Relaxed structures from a DFT study of a free-standing 0.55 nm diameter [100] nanowire of Al (Fm-3m); 6 atoms per repeat

They can include metastable forms, forms that only their symmetry keeps from distorting, and reference structures, such as a clean host or a free molecule. Many lattices were held, and may come from another functional.

A wire (6 Al atoms), relaxed in PBEsol:
6
Lattice="3.9884 0 0 0 15.5 0 0 -7.75 13.4234" pbc="T F F"
Al 1.994 4.554 4.774
Al 0 3.046 5.882
Al 0 5.813 6.032
Al 1.994 1.937 7.391
Al 1.994 4.704 7.541
Al 0 3.196 8.649

A wire (6 Al atoms), relaxed in r2SCAN:
6
Lattice="3.9884 0 0 0 15.5 0 0 -7.75 13.4234" pbc="T F F"
Al 1.994 4.308 5.093
Al 0 2.699 5.535
Al 0 5.493 6.278
Al 1.994 2.258 7.146
Al 1.994 5.05 7.889
Al 0 3.442 8.33
